Relaxed surfaces of FeMg2Ti3N6 (C2/m)

Miller indices refer to the conventional cell with roughly a = 15.6 Å, b = 3.0 Å, c = 6.0 Å, beta = 125.2°. A slab's termination, or an adsorbate's site, needn't be the most stable one. Unless it was free, the lattice is the bulk crystal's, which may come from another functional.

A (100) slab (4 Fe, 8 Mg, 24 N and 12 Ti atoms), relaxed in RPBE:
48
Lattice="3.04 0 0 0 12.2648 0 0 0 25.51" pbc="T T F"
Mg 0 3.057 7.338
Mg 0 9.189 7.338
N 1.52 1.405 7.448
N 1.52 4.669 7.35
N 1.52 7.537 7.448
N 1.52 10.802 7.35
Ti 0 6.04 7.565
Ti 0 12.173 7.565
N 0 0.044 9.487
Ti 1.52 1.592 9.492
N 0 6.177 9.487
Ti 1.52 7.724 9.492
N 0 2.971 9.565
Fe 1.52 4.506 9.573
N 0 9.103 9.565
Fe 1.52 10.639 9.573
N 1.52 1.601 11.622
N 1.52 7.734 11.622
Ti 0 3.033 11.694
N 1.52 4.506 11.716
Mg 0 6.118 11.665
Ti 0 9.166 11.694
N 1.52 10.639 11.716
Mg 0 12.25 11.665
Mg 1.52 1.473 13.845
N 0 3.084 13.794
Ti 1.52 4.557 13.816
Mg 1.52 7.605 13.845
N 0 9.217 13.794
Ti 1.52 10.69 13.816
N 0 5.989 13.888
N 0 12.122 13.888
Fe 0 3.084 15.937
N 1.52 4.62 15.945
Fe 0 9.217 15.937
N 1.52 10.752 15.945
N 1.52 1.414 16.023
Ti 0 5.999 16.018
N 1.52 7.546 16.023
Ti 0 12.131 16.018
Ti 1.52 1.55 17.945
Ti 1.52 7.683 17.945
N 0 0.053 18.062
N 0 6.186 18.062
N 0 2.921 18.16
Mg 1.52 4.534 18.172
N 0 9.054 18.16
Mg 1.52 10.666 18.172

A (100) slab with H added as an adsorbate (8 Fe, 1 H, 16 Mg, 48 N and 24 Ti atoms, net moment 0.1 μB), relaxed in RPBE with the first 48 atoms held:
97
Lattice="6.0801 0 0 0 12.2648 0 0 0 25.51" pbc="T T F"
Mg 0 3.057 6.088
Mg 3.04 3.057 6.088
N 1.52 4.669 6.1
N 4.56 4.669 6.1
Mg 0 9.189 6.088
Mg 3.04 9.189 6.088
N 1.52 10.802 6.1
N 4.56 10.802 6.1
N 1.52 1.405 6.198
N 4.56 1.405 6.198
N 1.52 7.537 6.198
N 4.56 7.537 6.198
Ti 0 6.04 6.315
Ti 3.04 6.04 6.315
Ti 0 12.173 6.315
Ti 3.04 12.173 6.315
N 0 0.044 8.237
N 3.04 0.044 8.237
Ti 1.52 1.592 8.242
Ti 4.56 1.592 8.242
N 0 6.177 8.237
N 3.04 6.177 8.237
Ti 1.52 7.724 8.242
Ti 4.56 7.724 8.242
N 0 2.971 8.315
N 3.04 2.971 8.315
Fe 1.52 4.506 8.323
Fe 4.56 4.506 8.323
N 0 9.103 8.315
N 3.04 9.103 8.315
Fe 1.52 10.639 8.323
Fe 4.56 10.639 8.323
N 1.52 1.601 10.372
N 4.56 1.601 10.372
Ti 0 3.033 10.444
Ti 3.04 3.033 10.444
Mg 0 6.118 10.415
Mg 3.04 6.118 10.415
N 1.52 7.734 10.372
N 4.56 7.734 10.372
Ti 0 9.166 10.444
Ti 3.04 9.166 10.444
Mg 0 12.25 10.415
Mg 3.04 12.25 10.415
N 1.52 4.506 10.466
N 4.56 4.506 10.466
N 1.52 10.639 10.466
N 4.56 10.639 10.466
N 3.04 3.085 12.549
N 0 9.198 12.502
N 3.04 9.214 12.541
Mg 1.522 1.463 12.603
Mg 4.558 1.463 12.603
N 0 3.086 12.554
Ti 1.503 4.531 12.565
Ti 4.577 4.531 12.565
N 0 5.99 12.647
Mg 1.521 7.603 12.584
Mg 4.559 7.603 12.584
Ti 1.525 10.683 12.564
Ti 4.555 10.683 12.564
N 0 12.114 12.647
N 3.04 12.115 12.644
N 3.04 6.012 12.657
Fe 0 9.259 14.504
Fe 0 3.103 14.699
Fe 3.04 3.085 14.694
N 1.531 4.637 14.706
N 4.55 4.637 14.706
Ti 3.04 5.983 14.681
Fe 3.04 9.22 14.684
N 1.512 10.718 14.729
N 4.568 10.718 14.729
N 1.524 1.396 14.776
N 4.556 1.396 14.776
Ti 0 6.008 14.776
N 1.5 7.58 14.808
N 4.58 7.58 14.808
Ti 0 12.117 14.774
Ti 3.04 12.105 14.776
Ti 1.518 1.543 16.692
Ti 4.562 1.543 16.692
Ti 1.581 7.619 16.718
Ti 4.499 7.619 16.718
N 3.04 0.048 16.83
N 0 0.06 16.815
N 0 6.189 16.826
N 0 2.924 16.915
N 3.04 2.929 16.912
Mg 1.518 4.515 16.925
Mg 4.562 4.515 16.925
N 3.04 6.216 16.867
N 3.04 9.032 16.935
Mg 1.525 10.673 16.958
Mg 4.555 10.673 16.958
N 0 9.087 17.372
H 0 9.006 18.405

A (100) slab (8 Fe, 16 Mg, 48 N and 24 Ti atoms), relaxed in RPBE with the first 48 atoms held:
96
Lattice="6.0801 0 0 0 12.2648 0 0 0 25.51" pbc="T T F"
Mg 0 3.057 6.088
Mg 3.04 3.057 6.088
N 1.52 4.669 6.1
N 4.56 4.669 6.1
Mg 0 9.189 6.088
Mg 3.04 9.189 6.088
N 1.52 10.802 6.1
N 4.56 10.802 6.1
N 1.52 1.405 6.198
N 4.56 1.405 6.198
N 1.52 7.537 6.198
N 4.56 7.537 6.198
Ti 0 6.04 6.315
Ti 3.04 6.04 6.315
Ti 0 12.173 6.315
Ti 3.04 12.173 6.315
N 0 0.044 8.237
N 3.04 0.044 8.237
Ti 1.52 1.592 8.242
Ti 4.56 1.592 8.242
N 0 6.177 8.237
N 3.04 6.177 8.237
Ti 1.52 7.724 8.242
Ti 4.56 7.724 8.242
N 0 2.971 8.315
N 3.04 2.971 8.315
Fe 1.52 4.506 8.323
Fe 4.56 4.506 8.323
N 0 9.103 8.315
N 3.04 9.103 8.315
Fe 1.52 10.639 8.323
Fe 4.56 10.639 8.323
N 1.52 1.601 10.372
N 4.56 1.601 10.372
Ti 0 3.033 10.444
Ti 3.04 3.033 10.444
Mg 0 6.118 10.415
Mg 3.04 6.118 10.415
N 1.52 7.734 10.372
N 4.56 7.734 10.372
Ti 0 9.166 10.444
Ti 3.04 9.166 10.444
Mg 0 12.25 10.415
Mg 3.04 12.25 10.415
N 1.52 4.506 10.466
N 4.56 4.506 10.466
N 1.52 10.639 10.466
N 4.56 10.639 10.466
N 0 3.084 12.544
N 3.04 3.084 12.543
N 0 9.217 12.544
N 3.04 9.217 12.544
Mg 1.52 1.473 12.594
Mg 4.56 1.473 12.594
Ti 1.52 4.557 12.566
Ti 4.561 4.557 12.566
N 0 5.989 12.638
N 3.04 5.989 12.639
Mg 1.519 7.605 12.594
Mg 4.561 7.605 12.594
Ti 1.52 10.689 12.566
Ti 4.56 10.689 12.566
N 0 12.121 12.639
N 3.04 12.121 12.639
Fe 0 3.082 14.688
Fe 3.04 3.083 14.688
N 1.52 4.619 14.695
N 4.56 4.619 14.695
Fe 0 9.215 14.688
Fe 3.04 9.214 14.687
N 1.52 10.751 14.695
N 4.56 10.751 14.695
N 1.52 1.414 14.773
N 4.56 1.414 14.773
Ti 0 6 14.769
Ti 3.04 5.999 14.766
N 1.52 7.546 14.773
N 4.56 7.546 14.773
Ti 0 12.13 14.768
Ti 3.04 12.132 14.766
Ti 1.52 1.55 16.696
Ti 4.56 1.55 16.696
Ti 1.521 7.683 16.697
Ti 4.559 7.683 16.697
N 0 0.053 16.811
N 3.04 0.053 16.812
N 0 6.186 16.812
N 3.04 6.186 16.812
N 0 2.921 16.912
N 3.04 2.921 16.912
Mg 1.52 4.534 16.922
Mg 4.56 4.534 16.922
N 0 9.053 16.911
N 3.04 9.053 16.913
Mg 1.521 10.666 16.922
Mg 4.559 10.666 16.922

A (100) slab with OH added as an adsorbate (8 Fe, 1 H, 16 Mg, 48 N, 1 O and 24 Ti atoms, net moment 0.1 μB), relaxed in RPBE with the first 48 atoms held:
98
Lattice="6.0801 0 0 0 12.2648 0 0 0 25.51" pbc="T T F"
Mg 0 3.057 6.088
Mg 3.04 3.057 6.088
N 1.52 4.669 6.1
N 4.56 4.669 6.1
Mg 0 9.189 6.088
Mg 3.04 9.189 6.088
N 1.52 10.802 6.1
N 4.56 10.802 6.1
N 1.52 1.405 6.198
N 4.56 1.405 6.198
N 1.52 7.537 6.198
N 4.56 7.537 6.198
Ti 0 6.04 6.315
Ti 3.04 6.04 6.315
Ti 0 12.173 6.315
Ti 3.04 12.173 6.315
N 0 0.044 8.237
N 3.04 0.044 8.237
Ti 1.52 1.592 8.242
Ti 4.56 1.592 8.242
N 0 6.177 8.237
N 3.04 6.177 8.237
Ti 1.52 7.724 8.242
Ti 4.56 7.724 8.242
N 0 2.971 8.315
N 3.04 2.971 8.315
Fe 1.52 4.506 8.323
Fe 4.56 4.506 8.323
N 0 9.103 8.315
N 3.04 9.103 8.315
Fe 1.52 10.639 8.323
Fe 4.56 10.639 8.323
N 1.52 1.601 10.372
N 4.56 1.601 10.372
Ti 0 3.033 10.444
Ti 3.04 3.033 10.444
Mg 0 6.118 10.415
Mg 3.04 6.118 10.415
N 1.52 7.734 10.372
N 4.56 7.734 10.372
Ti 0 9.166 10.444
Ti 3.04 9.166 10.444
Mg 0 12.25 10.415
Mg 3.04 12.25 10.415
N 1.52 4.506 10.466
N 4.56 4.506 10.466
N 1.52 10.639 10.466
N 4.56 10.639 10.466
Ti 1.51 4.536 12.548
N 0.017 9.217 12.548
N 3.037 9.219 12.548
Mg 1.526 1.46 12.572
Mg 4.569 1.495 12.61
N 0.012 3.091 12.553
N 3.038 3.091 12.552
Ti 4.549 4.567 12.594
N 3.045 5.989 12.64
N 6.079 5.988 12.641
Mg 1.525 7.601 12.591
Mg 4.564 7.622 12.594
Ti 1.507 10.67 12.569
Ti 4.545 10.752 12.618
N 3.054 12.126 12.628
N 6.077 12.123 12.631
N 1.517 4.626 14.704
N 4.553 4.623 14.667
Fe 0.012 9.211 14.686
Fe 3.036 9.218 14.685
N 4.559 10.743 14.671
N 1.522 10.769 14.71
N 1.534 1.381 14.751
N 4.584 1.42 14.783
Fe 0.158 2.998 14.767
Fe 2.92 3.009 14.759
Ti 3.025 5.993 14.757
Ti 6.067 5.996 14.755
N 4.578 7.543 14.77
N 1.537 7.553 14.768
Ti 0.049 12.197 14.793
Ti 2.982 12.221 14.795
Ti 4.66 1.534 16.694
Ti 1.569 7.676 16.696
Ti 4.61 7.673 16.692
N 3.038 0.038 16.813
N 6.022 0.03 16.816
N 6.065 2.941 16.842
N 3.014 6.18 16.806
N 6.053 6.182 16.804
N 3.029 2.921 16.878
Mg 1.495 4.545 16.94
Mg 4.537 4.531 16.886
N 3.026 9.05 16.893
N 6.07 9.047 16.894
Mg 1.496 10.657 16.932
Mg 4.537 10.663 16.891
Ti 1.654 1.508 17.148
O 1.543 1.446 19.029
H 0.723 1.201 19.481

A (100) slab with OH added as an adsorbate (8 Fe, 1 H, 16 Mg, 48 N, 1 O and 24 Ti atoms, net moment 0.8 μB), relaxed in RPBE with the first 48 atoms held:
98
Lattice="6.0801 0 0 0 12.2648 0 0 0 25.51" pbc="T T F"
Mg 0 3.057 6.088
Mg 3.04 3.057 6.088
N 1.52 4.669 6.1
N 4.56 4.669 6.1
Mg 0 9.189 6.088
Mg 3.04 9.189 6.088
N 1.52 10.802 6.1
N 4.56 10.802 6.1
N 1.52 1.405 6.198
N 4.56 1.405 6.198
N 1.52 7.537 6.198
N 4.56 7.537 6.198
Ti 0 6.04 6.315
Ti 3.04 6.04 6.315
Ti 0 12.173 6.315
Ti 3.04 12.173 6.315
N 0 0.044 8.237
N 3.04 0.044 8.237
Ti 1.52 1.592 8.242
Ti 4.56 1.592 8.242
N 0 6.177 8.237
N 3.04 6.177 8.237
Ti 1.52 7.724 8.242
Ti 4.56 7.724 8.242
N 0 2.971 8.315
N 3.04 2.971 8.315
Fe 1.52 4.506 8.323
Fe 4.56 4.506 8.323
N 0 9.103 8.315
N 3.04 9.103 8.315
Fe 1.52 10.639 8.323
Fe 4.56 10.639 8.323
N 1.52 1.601 10.372
N 4.56 1.601 10.372
Ti 0 3.033 10.444
Ti 3.04 3.033 10.444
Mg 0 6.118 10.415
Mg 3.04 6.118 10.415
N 1.52 7.734 10.372
N 4.56 7.734 10.372
Ti 0 9.166 10.444
Ti 3.04 9.166 10.444
Mg 0 12.25 10.415
Mg 3.04 12.25 10.415
N 1.52 4.506 10.466
N 4.56 4.506 10.466
N 1.52 10.639 10.466
N 4.56 10.639 10.466
N 0 3.084 12.543
N 3.04 3.086 12.541
Ti 1.522 4.55 12.548
Ti 4.558 4.55 12.548
N 3.04 9.224 12.541
Mg 1.521 1.461 12.608
Mg 4.559 1.461 12.608
N 0 5.994 12.63
N 3.04 5.99 12.621
Mg 1.524 7.619 12.585
Mg 4.556 7.619 12.585
N 0 9.218 12.606
Ti 1.527 10.715 12.579
Ti 4.553 10.715 12.579
N 0 12.117 12.633
N 3.04 12.116 12.64
Fe 0 3.101 14.686
Fe 3.04 3.083 14.691
N 1.522 4.63 14.674
N 4.558 4.63 14.674
Ti 0 5.981 14.72
Ti 3.04 5.993 14.724
N 1.524 7.558 14.735
N 4.556 7.558 14.735
Fe 0 9.232 14.684
Fe 3.04 9.259 14.718
N 1.528 10.743 14.696
N 4.552 10.743 14.696
N 1.537 1.418 14.77
N 4.543 1.418 14.77
Ti 0 12.115 14.822
Ti 3.04 12.097 14.852
Ti 1.539 7.667 16.633
Ti 4.541 7.667 16.633
N 0 9.053 16.58
N 0 0.166 16.746
Ti 1.516 1.584 16.682
Ti 4.564 1.584 16.682
N 0 6.218 16.8
N 3.04 6.19 16.763
N 3.04 0.085 16.853
N 0 2.972 16.882
N 3.04 2.97 16.88
Mg 1.517 4.559 16.911
Mg 4.563 4.559 16.911
N 3.04 9.045 16.928
Mg 1.433 10.678 17.252
Mg 4.647 10.678 17.252
O 0 10.541 18.776
H 0 11.191 19.494
